Relaxed structures from a DFT study of Ga on Cu's site at the 1/2⟨110⟩ 60° dislocation in Cu (Fm-3m)

They can include metastable forms and reference structures, such as a clean host or a free molecule. Learned potentials proposed many of the starting structures, and made any amorphous part.

The defect in the dipole's cell (Cu629Ga), relaxed in PBEsol with the first 426 atoms held:
630
Lattice="38.3183 0 -0.6299 1.134 24.7042 0.6525 0 0 7.559" pbc="T T T"
Cu 18.339 0.992 -0.262
Cu 37.302 9.267 -0.253
Cu 22.832 0.849 -0.23
Cu 27.319 0.823 -0.156
Cu 19.851 2.97 -0.183
Cu 34.447 11.239 -0.177
Cu 31.819 0.883 -0.057
Cu 24.316 2.868 -0.147
Cu 28.772 2.868 -0.083
Cu 25.798 4.902 -0.086
Cu 21.376 4.965 -0.121
Cu 16.905 5.121 -0.135
Cu 22.924 6.986 -0.073
Cu 27.272 6.958 -0.053
Cu 31.613 7.018 -0.056
Cu 18.603 7.118 -0.092
Cu 35.933 7.139 -0.117
Cu 33.022 9.123 -0.106
Cu 30.176 11.139 -0.064
Cu 31.607 13.244 -0.091
Cu 33.232 2.956 -0.027
Cu 37.722 3.107 0.033
Cu 30.205 4.933 -0.049
Cu 34.618 5.036 -0.019
Cu 24.434 9.028 -0.037
Cu 28.729 9.04 -0.048
Cu 20.152 9.137 -0.045
Cu 25.911 11.092 -0.016
Cu 21.645 11.161 -0.004
Cu 23.115 13.19 0.03
Cu 27.36 13.18 -0.005
Cu 28.777 15.287 0.007
Cu 30.151 17.4 0.036
Cu 24.568 15.238 0.063
Cu 20.353 15.375 0.083
Cu 25.974 17.339 0.115
Cu 21.868 17.389 0.132
Cu 24.024 19.441 0.17
Cu 28.649 19.459 0.201
Cu 1.882 7.311 0.271
Cu 25.514 21.459 0.269
Cu 22.476 23.546 0.329
Cu 30.078 21.494 0.379
Cu 26.986 23.493 0.387
Cu 31.522 23.528 0.525
Cu 0.779 5.183 0.729
Cu 3.948 3.23 0.837
Cu 20.588 0.906 1.011
Cu 16.083 1.089 0.986
Cu 11.574 1.232 0.953
Cu 8.514 3.272 1.002
Cu 5.376 5.264 1.049
Cu 25.073 0.823 1.06
Cu 22.087 2.905 1.091
Cu 26.544 2.857 1.143
Cu 17.604 3.058 1.067
Cu 13.071 3.241 1.051
Cu 19.151 5.034 1.129
Cu 14.624 5.216 1.125
Cu 9.965 5.306 1.124
Cu 38.073 7.225 1.056
Cu 35.164 9.186 1.094
Cu 33.741 13.292 1.095
Cu 29.57 0.842 1.157
Cu 34.068 0.947 1.237
Cu 31.001 2.902 1.207
Cu 23.59 4.921 1.154
Cu 28.002 4.907 1.194
Cu 32.408 4.977 1.225
Cu 20.756 7.04 1.176
Cu 25.098 6.959 1.198
Cu 29.444 6.98 1.209
Cu 33.777 7.071 1.185
Cu 16.478 7.215 1.163
Cu 8.213 7.37 1.197
Cu 12.332 7.409 1.169
Cu 26.582 9.021 1.222
Cu 22.288 9.067 1.22
Cu 30.876 9.075 1.191
Cu 18.027 9.23 1.212
Cu 13.807 9.441 1.219
Cu 28.043 11.108 1.226
Cu 32.311 11.181 1.15
Cu 29.481 13.21 1.22
Cu 30.89 15.311 1.211
Cu 32.265 17.403 1.168
Cu 35.471 3.026 1.258
Cu 36.843 5.107 1.274
Cu 23.778 11.107 1.253
Cu 19.519 11.247 1.256
Cu 15.279 11.455 1.26
Cu 25.239 13.164 1.277
Cu 20.992 13.262 1.296
Cu 16.753 13.47 1.3
Cu 22.46 15.28 1.336
Cu 26.672 15.254 1.301
Cu 18.243 15.485 1.344
Cu 4.005 7.338 1.35
Cu 23.921 17.324 1.386
Cu 28.05 17.378 1.352
Cu 19.789 17.499 1.393
Cu 15.524 17.684 1.382
Cu 26.353 19.438 1.435
Cu 21.692 19.502 1.432
Cu 17.148 19.687 1.429
Cu 30.935 19.482 1.532
Cu 23.237 21.484 1.509
Cu 18.7 21.659 1.49
Cu 14.21 21.822 1.469
Cu 15.713 23.815 1.548
Cu 27.796 21.473 1.567
Cu 24.729 23.501 1.611
Cu 20.22 23.628 1.573
Cu 32.362 21.517 1.75
Cu 29.252 23.505 1.707
Cu 33.785 23.576 1.852
Cu 1.669 3.186 1.986
Cu 13.827 1.177 2.232
Cu 6.231 3.251 2.2
Cu 3.078 5.236 2.17
Cu 22.832 0.849 2.29
Cu 18.339 0.992 2.257
Cu 19.851 2.97 2.336
Cu 15.343 3.156 2.32
Cu 10.794 3.279 2.294
Cu 37.302 9.267 2.267
Cu 34.447 11.239 2.343
Cu 27.319 0.823 2.363
Cu 24.316 2.868 2.373
Cu 28.772 2.868 2.437
Cu 25.798 4.902 2.434
Cu 21.376 4.965 2.399
Cu 16.905 5.121 2.384
Cu 7.662 5.286 2.365
Cu 12.299 5.29 2.387
Cu 22.924 6.986 2.447
Cu 18.603 7.118 2.427
Cu 35.933 7.139 2.403
Cu 14.389 7.326 2.424
Cu 10.282 7.41 2.438
Cu 33.022 9.123 2.414
Cu 31.607 13.244 2.429
Cu 33.018 15.344 2.383
Cu 31.819 0.883 2.463
Cu 33.232 2.956 2.492
Cu 30.205 4.933 2.47
Cu 34.618 5.036 2.501
Cu 27.272 6.958 2.466
Cu 31.613 7.018 2.463
Cu 6.117 7.343 2.503
Cu 24.434 9.028 2.483
Cu 28.729 9.04 2.472
Cu 20.152 9.137 2.475
Cu 15.915 9.339 2.473
Cu 11.7 9.499 2.49
Cu 25.911 11.092 2.504
Cu 30.176 11.139 2.456
Cu 21.645 11.161 2.515
Cu 17.398 11.351 2.517
Cu 13.156 11.537 2.525
Cu 23.115 13.19 2.549
Cu 27.36 13.18 2.514
Cu 28.777 15.287 2.526
Cu 37.722 3.107 2.552
Cu 18.872 13.364 2.558
Cu 14.627 13.561 2.56
Cu 24.568 15.238 2.583
Cu 20.353 15.375 2.603
Cu 16.121 15.583 2.602
Cu 25.974 17.339 2.635
Cu 30.151 17.4 2.555
Cu 21.868 17.389 2.652
Cu 17.672 17.601 2.65
Cu 24.025 19.441 2.689
Cu 28.649 19.459 2.72
Cu 19.401 19.596 2.692
Cu 14.919 19.76 2.68
Cu 16.449 21.751 2.742
Cu 1.882 7.311 2.79
Cu 25.514 21.459 2.788
Cu 20.964 21.561 2.758
Cu 22.476 23.546 2.849
Cu 17.964 23.725 2.821
Cu 13.468 23.881 2.791
Cu 30.078 21.494 2.898
Cu 26.986 23.493 2.907
Cu 31.522 23.528 3.045
Cu 0.779 5.183 3.249
Cu 3.948 3.23 3.357
Cu 20.588 0.906 3.531
Cu 16.083 1.089 3.505
Cu 11.574 1.232 3.472
Cu 8.514 3.272 3.521
Cu 25.073 0.823 3.579
Cu 22.087 2.905 3.61
Cu 17.604 3.058 3.587
Cu 13.071 3.241 3.571
Cu 19.151 5.034 3.649
Cu 14.624 5.216 3.644
Cu 5.376 5.264 3.569
Cu 9.965 5.306 3.644
Cu 38.073 7.225 3.576
Cu 35.164 9.186 3.614
Cu 33.741 13.292 3.615
Cu 29.57 0.842 3.676
Cu 26.544 2.857 3.662
Cu 31.001 2.902 3.727
Cu 23.59 4.921 3.674
Cu 28.002 4.907 3.713
Cu 32.408 4.977 3.744
Cu 20.756 7.04 3.696
Cu 25.098 6.959 3.718
Cu 29.444 6.98 3.729
Cu 33.777 7.071 3.705
Cu 16.478 7.215 3.683
Cu 8.213 7.37 3.717
Cu 12.332 7.409 3.689
Cu 26.582 9.021 3.741
Cu 22.288 9.067 3.739
Cu 30.876 9.075 3.711
Cu 18.027 9.23 3.732
Cu 13.807 9.441 3.739
Cu 28.043 11.108 3.746
Cu 32.311 11.181 3.669
Cu 29.481 13.21 3.74
Cu 30.89 15.311 3.731
Cu 32.265 17.403 3.688
Cu 34.068 0.947 3.757
Cu 35.471 3.026 3.777
Cu 36.843 5.107 3.793
Cu 23.778 11.107 3.772
Cu 19.519 11.247 3.776
Cu 15.279 11.455 3.779
Cu 25.239 13.164 3.796
Cu 20.992 13.262 3.816
Cu 16.753 13.47 3.819
Cu 26.672 15.254 3.821
Cu 4.005 7.338 3.87
Cu 22.46 15.28 3.855
Cu 18.243 15.485 3.864
Cu 23.921 17.324 3.905
Cu 28.05 17.378 3.872
Cu 19.789 17.499 3.913
Cu 15.524 17.684 3.902
Cu 17.148 19.687 3.948
Cu 26.353 19.438 3.955
Cu 21.692 19.502 3.951
Cu 23.237 21.484 4.028
Cu 18.7 21.659 4.01
Cu 14.21 21.822 3.989
Cu 30.935 19.482 4.052
Cu 27.796 21.473 4.087
Cu 24.729 23.501 4.13
Cu 20.22 23.628 4.093
Cu 15.713 23.815 4.068
Cu 29.252 23.505 4.226
Cu 32.362 21.517 4.27
Cu 33.785 23.576 4.372
Cu 1.669 3.186 4.505
Cu 6.231 3.251 4.719
Cu 3.078 5.236 4.69
Cu 22.832 0.849 4.81
Cu 18.339 0.992 4.777
Cu 13.827 1.177 4.751
Cu 15.343 3.156 4.84
Cu 10.794 3.279 4.814
Cu 37.302 9.267 4.786
Cu 27.319 0.823 4.883
Cu 24.316 2.868 4.892
Cu 19.851 2.97 4.856
Cu 21.376 4.965 4.919
Cu 16.905 5.121 4.904
Cu 7.662 5.286 4.885
Cu 12.299 5.29 4.907
Cu 18.603 7.118 4.947
Cu 35.933 7.139 4.922
Cu 14.389 7.326 4.943
Cu 33.022 9.123 4.934
Cu 34.447 11.239 4.862
Cu 31.607 13.244 4.948
Cu 33.018 15.344 4.902
Cu 31.819 0.883 4.982
Cu 28.772 2.868 4.956
Cu 33.232 2.956 5.012
Cu 25.798 4.902 4.953
Cu 30.205 4.933 4.99
Cu 34.618 5.036 5.02
Cu 22.924 6.986 4.966
Cu 27.272 6.958 4.986
Cu 31.613 7.018 4.983
Cu 6.117 7.343 5.022
Cu 10.282 7.41 4.958
Cu 24.434 9.028 5.003
Cu 28.729 9.04 4.992
Cu 20.152 9.137 4.994
Cu 15.915 9.339 4.992
Cu 11.7 9.499 5.01
Cu 25.911 11.092 5.023
Cu 30.176 11.139 4.975
Cu 21.645 11.161 5.035
Cu 17.398 11.351 5.037
Cu 13.156 11.537 5.045
Cu 27.36 13.18 5.034
Cu 28.777 15.287 5.046
Cu 37.722 3.107 5.072
Cu 23.115 13.19 5.069
Cu 18.872 13.364 5.078
Cu 14.627 13.561 5.08
Cu 24.568 15.238 5.102
Cu 20.353 15.375 5.122
Cu 16.121 15.583 5.122
Cu 30.151 17.4 5.075
Cu 25.974 17.339 5.155
Cu 21.868 17.389 5.172
Cu 17.672 17.601 5.17
Cu 24.024 19.441 5.209
Cu 28.649 19.459 5.24
Cu 19.401 19.596 5.211
Cu 14.919 19.76 5.199
Cu 1.882 7.311 5.31
Cu 25.514 21.459 5.308
Cu 20.964 21.561 5.278
Cu 16.449 21.751 5.262
Cu 17.964 23.725 5.341
Cu 13.468 23.881 5.311
Cu 30.078 21.494 5.418
Cu 22.476 23.546 5.368
Cu 26.986 23.493 5.427
Cu 31.522 23.528 5.564
Cu 0.779 5.183 5.768
Cu 3.948 3.23 5.877
Cu 16.083 1.089 6.025
Cu 11.574 1.232 5.992
Cu 8.514 3.272 6.041
Cu 25.073 0.823 6.099
Cu 20.588 0.906 6.05
Cu 22.087 2.905 6.13
Cu 17.604 3.058 6.107
Cu 13.071 3.241 6.09
Cu 5.376 5.264 6.088
Cu 38.073 7.225 6.096
Cu 35.164 9.186 6.133
Cu 33.741 13.292 6.134
Cu 29.57 0.842 6.196
Cu 26.544 2.857 6.182
Cu 31.001 2.902 6.247
Cu 23.59 4.921 6.194
Cu 28.002 4.907 6.233
Cu 19.151 5.034 6.168
Cu 14.624 5.216 6.164
Cu 9.965 5.306 6.164
Cu 20.756 7.04 6.215
Cu 25.098 6.959 6.237
Cu 29.444 6.98 6.249
Cu 33.777 7.071 6.224
Cu 16.478 7.215 6.202
Cu 8.213 7.37 6.236
Cu 12.332 7.409 6.209
Cu 30.876 9.075 6.231
Cu 32.311 11.181 6.189
Cu 32.265 17.403 6.207
Cu 34.068 0.947 6.277
Cu 35.471 3.026 6.297
Cu 32.408 4.977 6.264
Cu 36.843 5.107 6.313
Cu 26.582 9.021 6.261
Cu 22.288 9.067 6.259
Cu 18.027 9.23 6.251
Cu 13.807 9.441 6.258
Cu 23.778 11.107 6.292
Cu 28.043 11.108 6.265
Cu 19.519 11.247 6.296
Cu 15.279 11.455 6.299
Cu 25.239 13.164 6.316
Cu 29.481 13.21 6.259
Cu 20.992 13.262 6.335
Cu 16.753 13.47 6.339
Cu 26.672 15.254 6.34
Cu 30.89 15.311 6.251
Cu 4.005 7.338 6.389
Cu 22.46 15.28 6.375
Cu 18.243 15.485 6.384
Cu 23.921 17.324 6.425
Cu 28.05 17.378 6.392
Cu 19.789 17.499 6.433
Cu 15.524 17.684 6.422
Cu 26.353 19.438 6.475
Cu 21.692 19.502 6.471
Cu 17.148 19.687 6.468
Cu 23.237 21.484 6.548
Cu 18.7 21.659 6.53
Cu 14.21 21.822 6.509
Cu 30.935 19.482 6.572
Cu 27.796 21.473 6.606
Cu 24.729 23.501 6.65
Cu 20.22 23.628 6.614
Cu 15.713 23.815 6.588
Cu 29.252 23.505 6.746
Cu 32.362 21.517 6.789
Cu 33.785 23.576 6.892
Cu 1.669 3.186 7.025
Cu 6.231 3.251 7.239
Cu 3.078 5.236 7.209
Cu 13.827 1.177 7.271
Cu 10.794 3.279 7.334
Cu 15.343 3.156 7.359
Cu 7.662 5.286 7.405
Cu 12.299 5.29 7.426
Cu 33.018 15.344 7.422
Cu 6.117 7.343 7.542
Cu 14.389 7.326 7.463
Cu 10.282 7.41 7.478
Cu 15.915 9.339 7.512
Cu 11.7 9.499 7.53
Cu 17.398 11.351 7.556
Cu 13.156 11.537 7.565
Cu 18.872 13.364 7.599
Cu 14.627 13.561 7.599
Cu 16.121 15.583 7.641
Cu 17.672 17.601 7.689
Cu 19.401 19.596 7.732
Cu 14.919 19.76 7.72
Cu 20.964 21.561 7.798
Cu 16.449 21.751 7.781
Cu 13.468 23.881 7.83
Cu 17.964 23.725 7.86
Cu 36.32 1.028 0.007
Cu 33.237 19.514 0.435
Cu 34.637 21.572 0.59
Cu 36.043 23.651 0.636
Cu 2.518 1.181 0.719
Cu 37.766 19.652 0.662
Cu 39.143 21.737 0.675
Cu 36.514 17.537 0.844
Cu 7.054 1.239 0.867
Cu 38.008 13.445 0.908
Cu 36.582 11.313 0.997
Cu 35.153 15.407 1.004
Cu 9.595 9.492 1.249
Cu 5.38 9.431 1.329
Cu 6.792 11.532 1.326
Cu 11.032 11.574 1.276
Cu 8.232 13.633 1.324
Cu 12.496 13.624 1.303
Cu 5.407 15.655 1.349
Cu 9.7 15.719 1.333
Cu 13.988 15.659 1.338
Cu 6.859 17.767 1.338
Cu 3.873 19.794 1.325
Cu 2.231 23.815 1.327
Cu 2.533 11.459 1.442
Cu 3.964 13.563 1.393
Cu 1.104 15.569 1.446
Cu 2.484 17.684 1.355
Cu 11.191 17.778 1.361
Cu 8.295 19.839 1.367
Cu 12.706 19.812 1.406
Cu 5.295 21.856 1.356
Cu 9.755 21.884 1.421
Cu 6.733 23.907 1.413
Cu 1.119 9.351 1.524
Cu 11.227 23.914 1.505
Cu 0.259 1.111 1.93
Cu 35.524 19.575 1.855
Cu 36.897 21.654 1.903
Cu 38.298 23.736 1.927
Cu 38.655 17.618 2.03
Cu 4.785 1.22 2.052
Cu 9.319 1.248 2.18
Cu 38.715 11.395 2.163
Cu 37.285 15.491 2.157
Cu 34.388 17.446 2.242
Cu 35.875 13.361 2.262
Cu 36.32 1.027 2.526
Cu 7.491 9.458 2.54
Cu 4.665 11.498 2.633
Cu 8.911 11.564 2.555
Cu 6.099 13.599 2.611
Cu 10.363 13.648 2.569
Cu 7.557 15.699 2.6
Cu 11.846 15.705 2.593
Ga 4.67 17.734 2.609
Cu 13.361 17.744 2.632
Cu 9.021 17.786 2.611
Cu 1.662 19.727 2.579
Cu 6.099 19.833 2.61
Cu 10.5 19.838 2.647
Cu 3.062 21.808 2.59
Cu 7.529 21.882 2.647
Cu 4.482 23.876 2.624
Cu 3.255 9.404 2.669
Cu 1.825 13.512 2.716
Cu 3.244 15.612 2.652
Cu 11.982 21.867 2.71
Cu 8.984 23.921 2.724
Cu 33.237 19.514 2.955
Cu 34.637 21.572 3.109
Cu 2.518 1.181 3.239
Cu 37.767 19.652 3.182
Cu 39.143 21.737 3.195
Cu 36.043 23.651 3.155
Cu 7.055 1.24 3.386
Cu 38.009 13.445 3.428
Cu 36.514 17.537 3.363
Cu 36.582 11.313 3.517
Cu 35.153 15.407 3.524
Cu 5.38 9.431 3.849
Cu 9.596 9.492 3.769
Cu 6.792 11.532 3.846
Cu 11.032 11.574 3.796
Cu 8.232 13.634 3.844
Cu 12.496 13.624 3.822
Cu 2.231 23.815 3.847
Cu 3.964 13.562 3.914
Cu 5.407 15.654 3.886
Cu 9.7 15.72 3.853
Cu 13.988 15.659 3.858
Cu 2.485 17.683 3.892
Cu 6.859 17.766 3.875
Cu 11.191 17.778 3.88
Cu 3.873 19.793 3.863
Cu 8.295 19.839 3.887
Cu 12.705 19.812 3.926
Cu 5.295 21.855 3.876
Cu 9.755 21.884 3.941
Cu 6.733 23.907 3.932
Cu 1.119 9.351 4.044
Cu 2.533 11.459 3.962
Cu 1.105 15.568 3.966
Cu 11.227 23.914 4.025
Cu 0.259 1.111 4.45
Cu 35.524 19.575 4.375
Cu 36.897 21.654 4.423
Cu 38.298 23.736 4.447
Cu 4.785 1.219 4.572
Cu 38.655 17.62 4.551
Cu 9.318 1.248 4.7
Cu 38.716 11.396 4.682
Cu 37.287 15.493 4.676
Cu 35.876 13.362 4.782
Cu 34.388 17.446 4.762
Cu 36.32 1.028 5.046
Cu 7.492 9.458 5.059
Cu 8.912 11.564 5.075
Cu 6.101 13.6 5.132
Cu 10.363 13.648 5.088
Cu 7.554 15.7 5.121
Cu 11.846 15.705 5.113
Cu 4.669 17.731 5.143
Cu 9.021 17.783 5.133
Cu 1.666 19.724 5.099
Cu 6.089 19.82 5.135
Cu 3.06 21.807 5.111
Cu 4.481 23.873 5.143
Cu 3.255 9.405 5.189
Cu 4.666 11.5 5.153
Cu 1.827 13.516 5.236
Cu 3.25 15.624 5.175
Cu 13.361 17.744 5.151
Cu 10.497 19.837 5.167
Cu 7.525 21.877 5.167
Cu 11.981 21.866 5.23
Cu 8.983 23.919 5.244
Cu 33.237 19.514 5.475
Cu 34.637 21.572 5.629
Cu 37.767 19.653 5.702
Cu 39.142 21.736 5.714
Cu 36.043 23.651 5.675
Cu 2.518 1.18 5.758
Cu 7.054 1.238 5.906
Cu 38.01 13.446 5.947
Cu 36.514 17.538 5.883
Cu 36.582 11.314 6.037
Cu 35.153 15.407 6.043
Cu 9.596 9.492 6.289
Cu 11.032 11.574 6.316
Cu 12.496 13.624 6.342
Cu 5.38 9.432 6.368
Cu 6.792 11.531 6.365
Cu 3.966 13.566 6.433
Cu 8.233 13.634 6.364
Cu 5.406 15.668 6.397
Cu 9.7 15.718 6.373
Cu 13.988 15.659 6.377
Cu 2.496 17.686 6.403
Cu 6.847 17.763 6.386
Cu 11.192 17.778 6.4
Cu 3.875 19.78 6.374
Cu 8.292 19.835 6.407
Cu 12.705 19.812 6.445
Cu 5.292 21.851 6.396
Cu 2.23 23.815 6.366
Cu 2.533 11.461 6.482
Cu 1.106 15.572 6.486
Cu 9.752 21.882 6.461
Cu 6.732 23.904 6.452
Cu 11.226 23.913 6.545
Cu 1.119 9.351 6.564
Cu 35.524 19.575 6.894
Cu 36.897 21.654 6.943
Cu 0.259 1.111 6.97
Cu 38.298 23.736 6.966
Cu 4.785 1.219 7.091
Cu 38.654 17.62 7.067
Cu 9.318 1.248 7.22
Cu 38.716 11.396 7.202
Cu 37.286 15.493 7.196
Cu 35.876 13.362 7.301
Cu 34.388 17.446 7.281
Cu 7.491 9.458 7.579
Cu 8.912 11.563 7.595
Cu 6.102 13.6 7.648
Cu 10.363 13.648 7.609
Cu 7.554 15.701 7.638
Cu 11.846 15.705 7.633
Cu 4.669 17.733 7.634
Cu 9.021 17.783 7.649
Cu 1.666 19.724 7.618
Cu 6.089 19.821 7.644
Cu 3.06 21.807 7.627
Cu 3.256 9.405 7.708
Cu 4.666 11.501 7.673
Cu 3.251 15.625 7.685
Cu 13.361 17.744 7.671
Cu 10.498 19.837 7.687
Cu 7.525 21.877 7.687
Cu 11.981 21.866 7.749
Cu 4.481 23.873 7.663
Cu 1.827 13.517 7.755
Cu 8.982 23.919 7.764

The defect in the perfect supercell (Cu242Ga), relaxed in PBEsol with the first 39 atoms held:
243
Lattice="19.6389 0 1.2598 10.9105 18.5157 1.2598 0 0 7.559" pbc="T T T"
Cu 6.546 6.172 1.26
Cu 8.001 8.229 1.26
Cu 7.274 4.115 2.52
Cu 8.728 6.172 2.52
Cu 5.819 8.229 2.52
Cu 10.183 8.229 2.52
Cu 16.002 10.287 2.52
Cu 20.366 10.287 2.52
Cu 17.457 12.344 2.52
Cu 18.912 14.401 2.52
Cu 6.546 6.172 3.78
Cu 8.001 8.229 3.78
Cu 18.184 10.287 3.78
Cu 22.548 10.287 3.78
Cu 19.639 12.344 3.78
Cu 7.274 4.115 5.039
Cu 8.728 6.172 5.039
Cu 5.819 8.229 5.039
Cu 10.183 8.229 5.039
Cu 16.002 10.287 5.039
Cu 20.366 10.287 5.039
Cu 17.457 12.344 5.039
Cu 18.912 14.401 5.039
Cu 6.546 6.172 6.299
Cu 8.001 8.229 6.299
Cu 18.184 10.287 6.299
Cu 22.548 10.287 6.299
Cu 19.639 12.344 6.299
Cu 7.274 4.115 7.559
Cu 8.728 6.172 7.559
Cu 5.819 8.229 7.559
Cu 10.183 8.229 7.559
Cu 16.002 10.287 7.559
Cu 20.366 10.287 7.559
Cu 17.457 12.344 7.559
Cu 18.912 14.401 7.559
Cu 18.184 10.287 8.819
Cu 22.548 10.287 8.819
Cu 19.639 12.344 8.819
Cu 2.192 -0.002 1.261
Cu 6.548 0 1.259
Cu 10.906 0 1.259
Cu 15.255 0 1.267
Cu 3.641 2.057 1.259
Cu 8.001 2.058 1.26
Cu 12.36 2.058 1.259
Cu 16.721 2.075 1.266
Cu 5.093 4.115 1.26
Cu 9.455 4.115 1.26
Cu 13.817 4.118 1.259
Cu 10.91 6.172 1.259
Cu 15.274 6.176 1.259
Cu 12.365 8.229 1.259
Cu 9.456 10.284 1.26
Cu 13.82 10.286 1.259
Cu 10.911 12.339 1.259
Cu 12.368 14.397 1.26
Cu 10.932 18.513 1.266
Cu 4.37 0 2.519
Cu 8.727 0 2.519
Cu 13.083 0.002 2.52
Cu 17.457 -0.001 2.532
Cu 1.458 2.055 2.518
Cu 5.821 2.058 2.52
Cu 10.18 2.058 2.519
Cu 14.54 2.063 2.519
Cu 18.915 2.061 2.522
Cu 2.909 4.114 2.519
Cu 11.636 4.115 2.518
Cu 15.998 4.123 2.519
Cu 20.367 4.114 2.519
Cu 4.364 6.172 2.52
Cu 13.092 6.174 2.519
Cu 17.456 6.176 2.519
Cu 21.821 6.172 2.519
Cu 14.547 8.231 2.518
Cu 18.912 8.231 2.52
Cu 23.276 8.23 2.52
Cu 7.274 10.286 2.52
Cu 11.638 10.284 2.518
Cu 24.73 10.286 2.52
Cu 8.729 12.339 2.519
Cu 13.094 12.341 2.519
Cu 21.821 12.344 2.52
Cu 26.185 12.341 2.52
Cu 10.187 14.392 2.521
Cu 14.549 14.401 2.519
Cu 23.274 14.4 2.52
Cu 27.64 14.394 2.52
Cu 29.102 16.439 2.528
Cu 11.646 16.452 2.519
Cu 16.005 16.458 2.519
Cu 20.364 16.458 2.519
Cu 24.724 16.456 2.52
Cu 6.548 0 3.779
Cu 10.905 0 3.779
Cu 15.268 0.004 3.778
Cu 3.641 2.057 3.779
Cu 8.001 2.057 3.779
Cu 12.36 2.06 3.778
Cu 16.723 2.063 3.776
Cu 5.092 4.115 3.779
Cu 9.456 4.114 3.779
Cu 13.816 4.118 3.778
Cu 18.182 4.118 3.777
Cu 10.91 6.172 3.779
Cu 15.273 6.178 3.779
Cu 19.639 6.172 3.779
Cu 12.365 8.229 3.779
Cu 16.729 8.231 3.779
Cu 21.094 8.229 3.779
Cu 9.456 10.284 3.779
Cu 13.82 10.286 3.779
Cu 10.912 12.338 3.779
Cu 15.275 12.344 3.779
Cu 24.003 12.344 3.78
Cu 12.369 14.397 3.779
Cu 16.73 14.402 3.779
Cu 21.093 14.401 3.78
Cu 25.458 14.4 3.78
Cu 13.826 16.456 3.779
Cu 18.185 16.459 3.779
Cu 22.545 16.458 3.779
Cu 26.909 16.452 3.785
Cu 10.918 18.511 3.777
Cu 4.369 0 5.038
Cu 8.727 0 5.039
Cu 13.083 0.001 5.036
Cu 17.457 0 5.024
Cu 1.461 2.059 5.037
Cu 5.821 2.058 5.039
Cu 10.181 2.057 5.039
Cu 14.539 2.063 5.037
Cu 18.915 2.062 5.031
Cu 2.912 4.116 5.039
Cu 11.636 4.115 5.039
Cu 15.998 4.123 5.036
Cu 20.366 4.115 5.038
Cu 4.364 6.172 5.039
Cu 13.091 6.174 5.039
Cu 17.457 6.176 5.038
Cu 21.821 6.172 5.039
Cu 14.547 8.231 5.04
Cu 18.912 8.23 5.039
Cu 23.276 8.23 5.039
Cu 7.273 10.285 5.039
Cu 11.638 10.284 5.04
Cu 24.73 10.287 5.039
Cu 8.729 12.339 5.039
Cu 13.094 12.341 5.039
Cu 21.821 12.345 5.039
Cu 26.186 12.344 5.04
Cu 10.188 14.392 5.038
Cu 14.549 14.4 5.039
Cu 23.276 14.402 5.039
Cu 27.643 14.397 5.039
Cu 11.646 16.452 5.037
Cu 16.005 16.458 5.038
Cu 20.365 16.458 5.039
Cu 24.727 16.46 5.039
Cu 29.101 16.452 5.04
Cu 13.102 18.514 5.036
Cu 2.192 0.001 6.298
Cu 6.548 0 6.299
Cu 10.906 -0.001 6.299
Cu 15.253 0.001 6.289
Cu 3.643 2.059 6.298
Cu 8.001 2.058 6.299
Cu 12.36 2.058 6.298
Cu 16.722 2.076 6.287
Cu 5.093 4.116 6.299
Cu 9.455 4.115 6.299
Cu 13.818 4.118 6.298
Cu 18.184 4.122 6.297
Cu 10.91 6.172 6.299
Cu 15.274 6.176 6.299
Cu 19.639 6.174 6.299
Cu 12.365 8.229 6.3
Cu 16.73 8.232 6.299
Cu 21.094 8.23 6.299
Cu 9.456 10.284 6.299
Cu 13.82 10.287 6.3
Cu 10.911 12.339 6.299
Cu 15.275 12.344 6.299
Cu 24.003 12.344 6.299
Cu 12.368 14.397 6.299
Cu 16.73 14.401 6.299
Cu 21.093 14.401 6.299
Cu 25.457 14.401 6.299
Cu 13.825 16.458 6.298
Cu 18.185 16.458 6.298
Cu 22.544 16.458 6.299
Cu 26.91 16.454 6.294
Cu 10.931 18.514 6.288
Cu 4.369 0.001 7.558
Cu 8.727 0 7.558
Cu 13.083 -0.001 7.558
Ga 17.457 0 7.557
Cu 1.462 2.058 7.558
Cu 5.821 2.058 7.559
Cu 10.18 2.057 7.559
Cu 14.537 2.064 7.558
Cu 18.924 2.075 7.556
Cu 2.912 4.115 7.559
Cu 11.637 4.115 7.558
Cu 16 4.122 7.558
Cu 20.37 4.12 7.558
Cu 4.364 6.172 7.559
Cu 13.092 6.173 7.558
Cu 17.457 6.178 7.558
Cu 21.823 6.174 7.559
Cu 14.547 8.231 7.559
Cu 18.912 8.231 7.559
Cu 23.276 8.23 7.559
Cu 7.273 10.284 7.559
Cu 11.638 10.285 7.559
Cu 24.73 10.286 7.559
Cu 8.728 12.338 7.559
Cu 13.093 12.342 7.559
Cu 21.82 12.344 7.559
Cu 26.184 12.341 7.559
Cu 10.185 14.392 7.559
Cu 14.549 14.4 7.559
Cu 23.273 14.401 7.559
Cu 27.64 14.394 7.558
Cu 29.103 16.439 7.551
Cu 11.649 16.451 7.558
Cu 16.005 16.458 7.558
Cu 20.364 16.458 7.558
Cu 24.724 16.457 7.558
Cu 18.184 4.121 8.818
Cu 19.64 6.175 8.819
Cu 16.729 8.232 8.819
Cu 21.094 8.23 8.819
Cu 15.275 12.344 8.819
Cu 24.002 12.342 8.819
Cu 16.731 14.401 8.819
Cu 21.092 14.4 8.819
Cu 25.454 14.396 8.819
Cu 26.9 16.44 8.819
Cu 13.825 16.458 8.818
Cu 18.184 16.458 8.818
Cu 22.543 16.457 8.819
